Relaxed structures from a DFT study of these cases:
- a 2-atom Pt cluster on bare α-Al2O3(0001)
- a single Pt adatom on bare α-Al2O3(0001)
- a 3-atom Pt cluster on bare α-Al2O3(0001)
- a 4-atom Pt cluster on bare α-Al2O3(0001)
- a 5-atom Pt cluster on bare α-Al2O3(0001)
- a 6-atom Pt cluster on bare α-Al2O3(0001)

They can include metastable forms and reference structures, such as a clean host or a free molecule. Learned potentials proposed many of the starting structures, and made any amorphous part.

A slab (Al56O84Pt5, net moment 2 μB), relaxed in r2SCAN+rVV10 with the first 35 atoms held:
145
Lattice="12.5758 0 0 -6.2879 10.891 0 0 0 25.3" pbc="T T F"
Al 0.001 0 2
Al 8.085 1.556 2
Al 3.594 3.112 2
Al -0.897 4.668 2
Al 7.187 6.224 2
Al 2.696 7.78 2
Al -1.796 9.336 2
O 11.002 0.59 2.137
O 1.299 1.069 2.137
O 3.871 1.453 2.137
O 6.511 2.146 2.137
O 9.383 2.625 2.137
O -0.621 3.009 2.137
O 2.019 3.702 2.137
O 4.892 4.181 2.137
O 7.464 4.565 2.137
O -2.472 5.258 2.137
O 0.401 5.737 2.137
O 2.972 6.121 2.137
O 5.612 6.814 2.137
O -4.091 7.293 2.137
O -1.519 7.677 2.137
O 1.121 8.369 2.137
O 3.994 8.848 2.137
O 6.565 9.233 2.137
O -3.37 9.925 2.137
O -0.498 10.404 2.137
O 2.074 10.789 2.137
Al 5.39 1.038 3.002
Al 0.899 2.593 3.002
Al 8.984 4.149 3.002
Al 4.492 5.705 3.002
Al 0.001 7.261 3.002
Al -4.49 8.817 3.002
Al 3.594 10.373 3.002
Al 2.701 0.522 3.273
Al 10.776 2.078 3.285
Al 6.291 3.631 3.283
Al 1.797 5.186 3.278
Al -2.695 6.738 3.284
Al 5.387 8.293 3.288
Al 0.901 9.857 3.287
O 4.275 0.044 4.271
O 6.8 0.554 4.287
O 9.602 0.923 4.297
O -0.229 1.627 4.278
O 2.288 2.109 4.251
O 5.116 2.486 4.25
O 7.88 3.178 4.283
O 10.378 3.675 4.28
O 0.594 4.05 4.272
O 3.383 4.739 4.254
O 5.897 5.23 4.278
O 8.691 5.617 4.301
O -1.117 6.289 4.282
O 1.396 6.789 4.285
O 4.209 7.164 4.28
O 6.978 7.842 4.292
O -3.084 8.343 4.282
O -0.279 8.709 4.282
O 2.487 9.393 4.3
O 5.013 9.885 4.319
O -4.794 10.257 4.284
Al 3.601 3.112 5.112
Al -0.007 0.035 5.177
Al 8.094 1.561 5.195
Al -0.916 4.665 5.17
Al 7.168 6.213 5.207
Al 2.703 7.774 5.187
Al -1.773 9.334 5.175
Al -4.489 8.807 5.506
Al 5.421 1.04 5.606
Al 0.887 2.599 5.597
Al 8.974 4.145 5.602
Al 4.506 5.702 5.611
Al -0.001 7.268 5.577
Al 3.594 10.359 5.618
O 1.087 0.934 6.418
O 3.873 1.664 6.36
O 2.207 3.62 6.361
O 4.706 4.064 6.432
O 2.963 6.345 6.432
O 8.37 0.089 6.51
O 11.2 0.455 6.512
O 6.716 2.043 6.454
O 9.213 2.529 6.502
O -0.615 3.225 6.489
O 7.47 4.782 6.496
O -2.3 5.146 6.486
O 0.209 5.636 6.471
O 5.796 6.698 6.47
O 8.303 7.27 6.542
O -1.498 7.878 6.485
O 1.272 8.233 6.537
O 3.815 8.737 6.523
O -3.239 9.804 6.482
O -0.708 10.293 6.476
O 6.698 9.379 6.646
Al 2.701 0.576 7.297
Al 1.815 5.167 7.279
Al 10.798 2.075 7.527
Al 6.256 3.609 7.5
Al -2.696 6.737 7.515
Al 0.875 9.878 7.53
Al 5.354 8.216 7.586
Al 3.626 3.093 7.658
Al -0.006 0.029 7.82
Al 8.049 1.547 7.785
Al -0.908 4.643 7.758
Al 7.118 6.171 7.826
Al 2.711 7.738 7.797
Al -1.793 9.353 7.769
Al -4.551 8.771 8.17
O 2.398 2.025 8.338
O 5.091 2.639 8.55
O 3.193 4.672 8.48
O 4.09 0.051 8.558
O 6.897 0.47 8.639
O 9.601 1.127 8.639
O 7.671 3.075 8.648
O 0.647 4.174 8.6
O 5.988 5.078 8.635
O 8.694 5.789 8.625
O -1.288 6.172 8.628
O 1.546 6.602 8.638
O -2.95 8.262 8.576
O -0.337 1.555 8.681
O -2.015 3.557 8.655
Al -0.019 7.279 8.698
O 4.19 7.251 8.67
O 6.768 7.709 8.654
O -0.3 8.938 8.663
O 2.283 9.271 8.661
O 5.157 9.777 8.656
O -4.717 10.469 8.662
Al 8.976 4.135 8.792
Al 3.575 10.355 8.805
Al 1.008 2.516 9.207
Al 5.386 1.089 9.271
Al 4.484 5.633 9.292
Pt 1.861 4.767 10.217
Pt 2.806 0.187 10.336
Pt 3.003 2.67 11.079
Pt 4.759 0.975 11.63
Pt 3.88 5 11.61

A slab (Al56O84Pt5), relaxed in r2SCAN+rVV10 with the first 35 atoms held:
145
Lattice="12.5758 0 0 -6.2879 10.891 0 0 0 25.3" pbc="T T F"
Al 0.001 0 2
Al 8.085 1.556 2
Al 3.594 3.112 2
Al -0.897 4.668 2
Al 7.187 6.224 2
Al 2.696 7.78 2
Al -1.796 9.336 2
O 11.002 0.59 2.137
O 1.299 1.069 2.137
O 3.871 1.453 2.137
O 6.511 2.146 2.137
O 9.383 2.625 2.137
O -0.621 3.009 2.137
O 2.019 3.702 2.137
O 4.892 4.181 2.137
O 7.464 4.565 2.137
O -2.472 5.258 2.137
O 0.401 5.737 2.137
O 2.972 6.121 2.137
O 5.612 6.814 2.137
O -4.091 7.293 2.137
O -1.519 7.677 2.137
O 1.121 8.369 2.137
O 3.994 8.848 2.137
O 6.565 9.233 2.137
O -3.37 9.925 2.137
O -0.498 10.404 2.137
O 2.074 10.789 2.137
Al 5.39 1.038 3.002
Al 0.899 2.593 3.002
Al 8.984 4.149 3.002
Al 4.492 5.705 3.002
Al 0.001 7.261 3.002
Al -4.49 8.817 3.002
Al 3.594 10.373 3.002
Al 2.698 0.518 3.285
Al 10.778 2.076 3.287
Al 6.289 3.63 3.287
Al 1.797 5.183 3.284
Al -2.694 6.744 3.29
Al 5.396 8.299 3.276
Al 0.896 9.858 3.284
O 4.282 0.065 4.276
O 6.792 0.562 4.282
O 9.59 0.937 4.292
O -0.217 1.626 4.279
O 2.3 2.121 4.281
O 5.104 2.486 4.278
O 7.872 3.172 4.291
O 10.386 3.671 4.292
O 0.607 4.053 4.292
O 3.376 4.729 4.284
O 5.896 5.219 4.273
O 8.704 5.596 4.284
O -1.111 6.283 4.299
O 1.392 6.783 4.278
O 4.205 7.153 4.269
O 6.98 7.842 4.269
O -3.083 8.336 4.286
O -0.288 8.711 4.294
O 2.469 9.404 4.269
O 4.99 9.902 4.27
O -4.77 10.274 4.271
Al 2.689 7.78 5.111
Al 0.007 0.007 5.15
Al 8.073 1.557 5.19
Al 3.6 3.103 5.178
Al -0.904 4.664 5.191
Al 7.197 6.219 5.157
Al -1.797 9.347 5.186
Al 5.389 1.04 5.587
Al 0.9 2.597 5.587
Al 8.988 4.142 5.6
Al 4.489 5.677 5.598
Al -0.017 7.266 5.6
Al -4.462 8.816 5.608
Al 3.586 10.405 5.599
O 5.816 6.699 6.401
O 3.801 8.751 6.404
O 6.564 9.453 6.407
O 8.358 0.096 6.481
O 11.194 0.469 6.484
O 1.118 0.979 6.464
O 3.884 1.657 6.486
O 6.681 2.026 6.497
O 9.206 2.517 6.5
O -0.601 3.221 6.5
O 2.194 3.591 6.478
O 4.709 4.063 6.456
O 7.477 4.763 6.487
O -2.296 5.146 6.504
O 0.238 5.672 6.531
O 2.957 6.343 6.454
O 8.283 7.189 6.488
O -1.521 7.882 6.505
O 1.296 8.264 6.489
O -3.171 9.825 6.452
O -0.682 10.317 6.485
Al 5.409 8.293 7.204
Al 2.693 0.504 7.478
Al 10.781 2.042 7.507
Al 6.278 3.642 7.493
Al 1.832 5.163 7.466
Al -2.731 6.772 7.524
Al 0.876 9.867 7.462
Al 2.727 7.799 7.637
Al 7.17 6.214 7.748
Al -6.254 10.886 7.729
Al 8.105 1.534 7.78
Al 3.606 3.129 7.764
Al -0.9 4.673 7.779
Al -1.844 9.327 7.778
O 4.306 7.313 8.431
O 6.973 0.431 8.643
O 9.617 1.084 8.642
O -0.385 1.502 8.635
O 2.474 2.013 8.619
O 5.115 2.702 8.641
O 7.688 3.071 8.634
O -2.016 3.549 8.642
O 0.637 4.27 8.641
O 3.217 4.675 8.594
O 6.024 5.144 8.602
O 8.68 5.808 8.643
O 6.794 7.812 8.583
O -0.283 8.923 8.619
O 2.336 9.289 8.643
O 5.131 9.757 8.569
O -4.758 10.43 8.553
O -2.197 10.863 8.636
Al 5.395 1.038 8.744
O -1.305 6.194 8.662
O 1.621 6.749 8.714
O -2.976 8.25 8.654
Al 0.9 2.597 8.775
Al 8.981 4.148 8.768
Al -0.023 7.272 8.841
Al 4.487 5.676 9.194
Al -4.463 8.889 9.299
Al 3.587 10.398 9.266
Pt 5.393 8.281 10.062
Pt 2.481 7.893 10.405
Pt 4.322 6.484 11.488
Pt 7.198 9.028 11.535
Pt 3.894 9.566 11.56

A slab (Al56O84Pt5), relaxed in r2SCAN+rVV10 with the first 35 atoms held:
145
Lattice="12.5758 0 0 -6.2879 10.891 0 0 0 25.3" pbc="T T F"
Al 0.001 0 2
Al 8.085 1.556 2
Al 3.594 3.112 2
Al -0.897 4.668 2
Al 7.187 6.224 2
Al 2.696 7.78 2
Al -1.796 9.336 2
O 11.002 0.59 2.137
O 1.299 1.069 2.137
O 3.871 1.453 2.137
O 6.511 2.146 2.137
O 9.383 2.625 2.137
O -0.621 3.009 2.137
O 2.019 3.702 2.137
O 4.892 4.181 2.137
O 7.464 4.565 2.137
O -2.472 5.258 2.137
O 0.401 5.737 2.137
O 2.972 6.121 2.137
O 5.612 6.814 2.137
O -4.091 7.293 2.137
O -1.519 7.677 2.137
O 1.121 8.369 2.137
O 3.994 8.848 2.137
O 6.565 9.233 2.137
O -3.37 9.925 2.137
O -0.498 10.404 2.137
O 2.074 10.789 2.137
Al 5.39 1.038 3.002
Al 0.899 2.593 3.002
Al 8.984 4.149 3.002
Al 4.492 5.705 3.002
Al 0.001 7.261 3.002
Al -4.49 8.817 3.002
Al 3.594 10.373 3.002
Al 2.694 0.515 3.275
Al 10.78 2.075 3.285
Al 6.293 3.631 3.28
Al 1.794 5.188 3.281
Al -2.695 6.741 3.283
Al 5.391 8.297 3.287
Al 0.9 9.855 3.285
O 4.283 0.06 4.269
O 6.796 0.562 4.291
O 9.591 0.931 4.291
O -0.223 1.618 4.274
O 2.295 2.115 4.264
O 5.113 2.496 4.263
O 7.872 3.175 4.283
O 10.379 3.673 4.277
O 0.607 4.047 4.277
O 3.388 4.741 4.268
O 5.895 5.232 4.29
O 8.696 5.599 4.279
O -1.111 6.285 4.28
O 1.408 6.784 4.289
O 4.204 7.157 4.296
O 6.969 7.84 4.286
O -3.089 8.335 4.276
O -0.281 8.71 4.279
O 2.479 9.396 4.293
O 4.988 9.891 4.287
O -4.782 10.259 4.272
Al 3.596 3.118 5.104
Al 8.091 1.566 5.192
Al -0.906 4.664 5.176
Al 7.196 6.222 5.18
Al 2.696 7.781 5.19
Al -1.793 9.333 5.154
Al 6.282 10.887 5.161
Al 5.418 1.029 5.598
Al 0.882 2.604 5.601
Al 8.986 4.144 5.585
Al 4.505 5.712 5.599
Al 0.002 7.26 5.581
Al -4.5 8.805 5.597
Al 3.583 10.373 5.598
O 1.093 0.938 6.407
O 3.883 1.667 6.394
O 2.223 3.628 6.41
O -3.187 9.82 6.439
O 8.357 0.104 6.5
O 11.164 0.477 6.493
O 6.684 2.049 6.48
O 9.192 2.536 6.498
O -0.631 3.223 6.457
O 4.715 4.077 6.481
O 7.478 4.771 6.485
O -2.302 5.141 6.481
O 0.214 5.644 6.472
O 2.995 6.303 6.515
O 5.797 6.711 6.498
O 8.302 7.184 6.469
O -1.509 7.879 6.469
O 1.292 8.244 6.502
O 3.81 8.749 6.503
O 6.58 9.447 6.5
O -0.695 10.295 6.475
Al 2.687 0.54 7.272
Al 1.764 5.164 7.445
Al 10.793 2.078 7.502
Al 6.297 3.633 7.465
Al -2.69 6.733 7.466
Al 5.413 8.306 7.504
Al 0.875 9.873 7.509
Al 3.574 3.065 7.617
Al -1.796 9.33 7.725
Al -0.01 0.031 7.75
Al 8.047 1.547 7.785
Al -0.882 4.638 7.764
Al 7.198 6.24 7.762
Al 2.702 7.771 7.777
O 2.368 1.986 8.387
O 4.081 0.009 8.58
O 6.894 0.465 8.637
O 9.59 1.14 8.636
O -0.356 1.545 8.621
O 5.064 2.658 8.647
O 7.662 3.082 8.642
O -2.017 3.556 8.64
O 0.654 4.206 8.574
O 6.073 5.112 8.617
O 8.712 5.806 8.629
O -1.285 6.18 8.613
O 1.589 6.64 8.637
O -2.915 8.226 8.587
O -0.294 8.915 8.633
O 2.292 9.303 8.641
O 5.181 9.795 8.641
O -4.733 10.439 8.602
Al 8.978 4.141 8.748
O 3.243 4.561 8.69
Al 0.011 7.253 8.743
O 4.224 7.35 8.656
O 6.82 7.76 8.666
Al 3.596 10.375 8.776
Al 4.52 5.705 8.893
Al -4.448 8.779 9.045
Al 0.916 2.593 9.17
Al 5.401 1.021 9.304
Pt 2.762 0.117 10.235
Pt 3.773 3.217 10.335
Pt 1.58 3.135 11.485
Pt 4.509 1.215 11.59
Pt 1.636 0.844 12.283

A slab (Al56O84Pt5), relaxed in r2SCAN+rVV10 with the first 35 atoms held:
145
Lattice="12.5758 0 0 -6.2879 10.891 0 0 0 25.3" pbc="T T F"
Al 0.001 0 2
Al 8.085 1.556 2
Al 3.594 3.112 2
Al -0.897 4.668 2
Al 7.187 6.224 2
Al 2.696 7.78 2
Al -1.796 9.336 2
O 11.002 0.59 2.137
O 1.299 1.069 2.137
O 3.871 1.453 2.137
O 6.511 2.146 2.137
O 9.383 2.625 2.137
O -0.621 3.009 2.137
O 2.019 3.702 2.137
O 4.892 4.181 2.137
O 7.464 4.565 2.137
O -2.472 5.258 2.137
O 0.401 5.737 2.137
O 2.972 6.121 2.137
O 5.612 6.814 2.137
O -4.091 7.293 2.137
O -1.519 7.677 2.137
O 1.121 8.369 2.137
O 3.994 8.848 2.137
O 6.565 9.233 2.137
O -3.37 9.925 2.137
O -0.498 10.404 2.137
O 2.074 10.789 2.137
Al 5.39 1.038 3.002
Al 0.899 2.593 3.002
Al 8.984 4.149 3.002
Al 4.492 5.705 3.002
Al 0.001 7.261 3.002
Al -4.49 8.817 3.002
Al 3.594 10.373 3.002
Al 2.701 0.522 3.273
Al 10.776 2.078 3.285
Al 6.291 3.631 3.283
Al 1.797 5.186 3.278
Al -2.695 6.738 3.285
Al 5.387 8.293 3.289
Al 0.901 9.857 3.287
O 4.275 0.044 4.271
O 6.8 0.553 4.288
O 9.603 0.924 4.298
O -0.229 1.627 4.278
O 2.289 2.108 4.251
O 5.115 2.487 4.25
O 7.88 3.178 4.283
O 10.377 3.675 4.281
O 0.594 4.05 4.272
O 3.383 4.738 4.253
O 5.897 5.23 4.278
O 8.69 5.617 4.301
O -1.117 6.289 4.282
O 1.396 6.789 4.286
O 4.21 7.165 4.281
O 6.977 7.842 4.293
O -3.084 8.343 4.282
O -0.279 8.71 4.283
O 2.487 9.393 4.3
O 5.013 9.885 4.319
O -4.794 10.257 4.284
Al 3.6 3.111 5.112
Al -0.007 0.035 5.177
Al 8.094 1.561 5.195
Al -0.916 4.665 5.17
Al 7.167 6.213 5.207
Al 2.702 7.774 5.186
Al -1.773 9.334 5.176
Al -4.489 8.807 5.506
Al 5.421 1.04 5.606
Al 0.887 2.599 5.597
Al 8.974 4.145 5.603
Al 4.505 5.702 5.611
Al -0.001 7.268 5.578
Al 3.594 10.358 5.618
O 1.087 0.934 6.418
O 3.874 1.664 6.361
O 2.207 3.62 6.362
O 4.707 4.064 6.432
O 2.964 6.346 6.432
O 8.37 0.089 6.51
O 11.2 0.455 6.512
O 6.715 2.041 6.456
O 9.213 2.529 6.502
O -0.615 3.225 6.49
O 7.469 4.782 6.496
O -2.301 5.147 6.486
O 0.209 5.636 6.471
O 5.795 6.696 6.471
O 8.303 7.271 6.543
O -1.498 7.879 6.486
O 1.272 8.233 6.537
O 3.816 8.736 6.523
O -3.238 9.804 6.483
O -0.708 10.294 6.477
O 6.698 9.379 6.646
Al 2.701 0.576 7.297
Al 1.815 5.168 7.278
Al 10.799 2.075 7.528
Al 6.257 3.609 7.501
Al -2.696 6.737 7.515
Al 0.876 9.878 7.531
Al 5.354 8.216 7.586
Al 3.626 3.093 7.658
Al -0.006 0.029 7.821
Al 8.049 1.547 7.786
Al -0.908 4.643 7.758
Al 7.119 6.171 7.827
Al 2.711 7.739 7.797
Al -1.793 9.353 7.769
Al -4.551 8.77 8.17
O 2.398 2.025 8.337
O 5.09 2.639 8.55
O 3.193 4.673 8.48
O 4.09 0.051 8.558
O 6.896 0.471 8.638
O 9.601 1.127 8.64
O 7.672 3.075 8.649
O 0.648 4.174 8.598
O 5.986 5.079 8.634
O 8.695 5.789 8.626
O -1.288 6.171 8.629
O 1.546 6.602 8.639
O -2.95 8.262 8.577
O -0.336 1.556 8.681
O -2.015 3.558 8.656
O 4.19 7.25 8.669
Al -0.019 7.278 8.702
O 6.768 7.71 8.655
O -0.3 8.938 8.665
O 2.283 9.271 8.663
O 5.158 9.777 8.657
O -4.716 10.469 8.662
Al 8.976 4.135 8.791
Al 3.576 10.355 8.805
Al 1.01 2.516 9.209
Al 5.386 1.089 9.272
Al 4.484 5.633 9.293
Pt 1.859 4.768 10.217
Pt 2.804 0.187 10.336
Pt 3 2.67 11.079
Pt 4.756 0.976 11.631
Pt 3.877 5 11.611

A slab (Al56O84Pt5), relaxed in r2SCAN+rVV10 with the first 35 atoms held:
145
Lattice="12.5758 0 0 -6.2879 10.891 0 0 0 25.3" pbc="T T F"
Al 0.001 0 2
Al 8.085 1.556 2
Al 3.594 3.112 2
Al -0.897 4.668 2
Al 7.187 6.224 2
Al 2.696 7.78 2
Al -1.796 9.336 2
O 11.002 0.59 2.137
O 1.299 1.069 2.137
O 3.871 1.453 2.137
O 6.511 2.146 2.137
O 9.383 2.625 2.137
O -0.621 3.009 2.137
O 2.019 3.702 2.137
O 4.892 4.181 2.137
O 7.464 4.565 2.137
O -2.472 5.258 2.137
O 0.401 5.737 2.137
O 2.972 6.121 2.137
O 5.612 6.814 2.137
O -4.091 7.293 2.137
O -1.519 7.677 2.137
O 1.121 8.369 2.137
O 3.994 8.848 2.137
O 6.565 9.233 2.137
O -3.37 9.925 2.137
O -0.498 10.404 2.137
O 2.074 10.789 2.137
Al 5.39 1.038 3.002
Al 0.899 2.593 3.002
Al 8.984 4.149 3.002
Al 4.492 5.705 3.002
Al 0.001 7.261 3.002
Al -4.49 8.817 3.002
Al 3.594 10.373 3.002
Al 2.697 0.519 3.283
Al 10.778 2.075 3.286
Al 6.289 3.63 3.285
Al 1.798 5.184 3.281
Al -2.693 6.743 3.288
Al 5.394 8.299 3.275
Al 0.896 9.857 3.281
O 4.279 0.063 4.28
O 6.791 0.562 4.283
O 9.591 0.938 4.292
O -0.215 1.624 4.28
O 2.301 2.117 4.28
O 5.106 2.484 4.277
O 7.874 3.173 4.292
O 10.387 3.672 4.295
O 0.609 4.049 4.288
O 3.379 4.725 4.277
O 5.899 5.221 4.274
O 8.704 5.598 4.289
O -1.114 6.285 4.297
O 1.388 6.785 4.267
O 4.208 7.153 4.264
O 6.982 7.843 4.273
O -3.087 8.338 4.287
O -0.291 8.713 4.291
O 2.47 9.404 4.262
O 4.994 9.902 4.269
O -4.773 10.272 4.277
Al 2.687 7.779 5.101
Al 0.002 0.003 5.155
Al 8.075 1.557 5.192
Al 3.601 3.106 5.176
Al -0.895 4.668 5.191
Al 7.194 6.22 5.161
Al -1.8 9.343 5.18
Al 5.394 1.041 5.586
Al 0.898 2.593 5.581
Al 8.991 4.141 5.6
Al 4.491 5.684 5.6
Al -0.013 7.269 5.605
Al -4.475 8.815 5.599
Al 3.587 10.401 5.599
O 2.935 6.333 6.41
O 5.828 6.7 6.409
O 3.804 8.752 6.394
O 6.565 9.443 6.44
O 8.36 0.096 6.48
O 11.195 0.473 6.477
O 1.119 0.976 6.471
O 3.887 1.658 6.482
O 6.683 2.025 6.499
O 9.208 2.519 6.502
O -0.597 3.219 6.504
O 2.192 3.585 6.472
O 4.712 4.066 6.458
O 7.481 4.762 6.495
O -2.293 5.15 6.508
O 0.231 5.661 6.51
O 8.292 7.198 6.502
O -1.526 7.889 6.498
O 1.301 8.27 6.476
O -3.186 9.82 6.471
O -0.683 10.314 6.486
Al 5.377 8.279 7.272
Al 1.831 5.168 7.442
Al 2.702 0.525 7.468
Al 10.777 2.046 7.51
Al 6.279 3.64 7.503
Al -2.71 6.761 7.508
Al 0.891 9.859 7.463
Al 2.744 7.785 7.612
Al 0.005 0.003 7.726
Al 8.113 1.528 7.786
Al 3.612 3.138 7.764
Al -0.892 4.683 7.78
Al 7.169 6.199 7.75
Al -1.815 9.335 7.764
O 4.281 7.282 8.389
O 6.977 0.425 8.643
O 9.626 1.069 8.638
O -0.387 1.51 8.636
O 2.478 2.02 8.614
O 5.116 2.699 8.642
O 7.693 3.067 8.638
O -2.013 3.559 8.645
O 0.644 4.28 8.638
O 3.217 4.686 8.572
O 6.028 5.143 8.621
O 8.692 5.814 8.645
O 6.799 7.796 8.602
O -0.276 8.925 8.618
O 2.351 9.277 8.646
O 5.139 9.752 8.582
O -4.768 10.476 8.59
O -2.196 10.864 8.631
Al 5.401 1.037 8.745
Al 0.901 2.606 8.74
O -1.281 6.214 8.663
O 1.613 6.749 8.681
O -2.944 8.25 8.671
Al 8.982 4.15 8.774
Al -0.007 7.292 8.943
Al -4.481 8.873 9.051
Al 4.483 5.719 9.168
Al 3.6 10.388 9.303
Pt 5.702 8.552 10.235
Pt 2.496 7.872 10.327
Pt 3.662 6.014 11.477
Pt 3.867 9.505 11.585
Pt 5.624 7.198 12.273

A slab (Al56O84Pt5), relaxed in r2SCAN+rVV10 with the first 35 atoms held:
145
Lattice="12.5758 0 0 -6.2879 10.891 0 0 0 25.3" pbc="T T F"
Al 0.001 0 2
Al 8.085 1.556 2
Al 3.594 3.112 2
Al -0.897 4.668 2
Al 7.187 6.224 2
Al 2.696 7.78 2
Al -1.796 9.336 2
O 11.002 0.59 2.137
O 1.299 1.069 2.137
O 3.871 1.453 2.137
O 6.511 2.146 2.137
O 9.383 2.625 2.137
O -0.621 3.009 2.137
O 2.019 3.702 2.137
O 4.892 4.181 2.137
O 7.464 4.565 2.137
O -2.472 5.258 2.137
O 0.401 5.737 2.137
O 2.972 6.121 2.137
O 5.612 6.814 2.137
O -4.091 7.293 2.137
O -1.519 7.677 2.137
O 1.121 8.369 2.137
O 3.994 8.848 2.137
O 6.565 9.233 2.137
O -3.37 9.925 2.137
O -0.498 10.404 2.137
O 2.074 10.789 2.137
Al 5.39 1.038 3.002
Al 0.899 2.593 3.002
Al 8.984 4.149 3.002
Al 4.492 5.705 3.002
Al 0.001 7.261 3.002
Al -4.49 8.817 3.002
Al 3.594 10.373 3.002
Al 2.692 0.523 3.276
Al 10.778 2.075 3.285
Al 6.29 3.631 3.288
Al 1.798 5.182 3.289
Al -2.7 6.739 3.281
Al 5.395 8.297 3.285
Al 0.902 9.858 3.283
O 4.276 0.071 4.26
O 6.794 0.561 4.276
O 9.586 0.924 4.281
O -0.223 1.625 4.275
O 2.291 2.13 4.269
O 5.107 2.499 4.271
O 7.872 3.178 4.278
O 10.379 3.67 4.277
O 0.606 4.063 4.297
O 3.379 4.741 4.283
O 5.897 5.232 4.291
O 8.697 5.6 4.28
O -1.108 6.28 4.292
O 1.404 6.794 4.306
O 4.218 7.156 4.285
O 6.976 7.838 4.29
O -3.077 8.328 4.271
O -0.285 8.698 4.274
O 2.463 9.375 4.309
O 4.982 9.888 4.28
O -4.784 10.264 4.267
Al -1.793 9.351 5.117
Al 12.568 0.001 5.154
Al 8.083 1.563 5.181
Al 3.593 3.124 5.159
Al -0.923 4.652 5.195
Al 7.198 6.215 5.195
Al 2.734 7.754 5.191
Al -0.011 7.249 5.533
Al 5.407 1.053 5.607
Al 0.894 2.615 5.607
Al 8.972 4.146 5.593
Al 4.512 5.706 5.606
Al -4.511 8.795 5.604
Al 3.58 10.37 5.593
O 1.112 0.963 6.429
O 3.857 1.701 6.398
O -3.189 9.806 6.395
O -0.673 10.275 6.413
O 8.36 0.097 6.483
O 11.166 0.48 6.466
O 6.702 2.049 6.46
O 9.197 2.529 6.48
O -0.622 3.239 6.472
O 2.205 3.594 6.492
O 4.72 4.093 6.489
O 7.479 4.777 6.498
O -2.305 5.136 6.479
O 0.223 5.684 6.542
O 2.991 6.336 6.486
O 5.801 6.719 6.498
O 8.32 7.188 6.481
O -1.488 7.864 6.518
O 3.774 8.75 6.501
O 6.565 9.457 6.472
O 1.16 8.216 6.63
Al 2.712 0.526 7.273
Al 10.77 2.079 7.47
Al 6.287 3.618 7.507
Al 1.82 5.149 7.538
Al -2.704 6.723 7.494
Al 5.429 8.308 7.515
Al 0.873 9.915 7.505
Al -1.838 9.396 7.646
Al 12.569 0.008 7.723
Al 3.634 3.101 7.747
Al 8.052 1.561 7.771
Al -0.892 4.648 7.803
Al 7.199 6.263 7.788
Al 2.713 7.768 7.814
Al 0.033 7.262 8.268
O 4.124 0.096 8.382
O 6.906 0.465 8.598
O 9.588 1.14 8.619
O -0.404 1.528 8.58
O 2.419 1.997 8.573
O 5.115 2.65 8.621
O 7.684 3.085 8.643
O -2.029 3.553 8.645
O 6.081 5.129 8.643
O -1.289 6.215 8.587
O 1.589 6.644 8.636
O 6.845 7.806 8.637
O -2.94 8.291 8.641
O 2.274 9.312 8.644
O 5.17 9.801 8.628
O -4.731 10.473 8.574
O 0.626 4.191 8.662
O 3.221 4.606 8.651
O 8.714 5.823 8.656
O 4.243 7.36 8.654
O -0.379 8.918 8.689
Al 8.976 4.158 8.787
Al 4.503 5.696 8.823
Al 3.584 10.377 8.777
Al 0.846 2.558 9.095
Al 5.371 1.029 9.2
Al -4.51 8.829 9.313
Pt 2.29 0.701 10.227
Pt -1.823 9.142 10.349
Pt 5.459 0.194 11.508
Pt -3.927 9.537 11.59
Pt 3.471 1.358 12.268
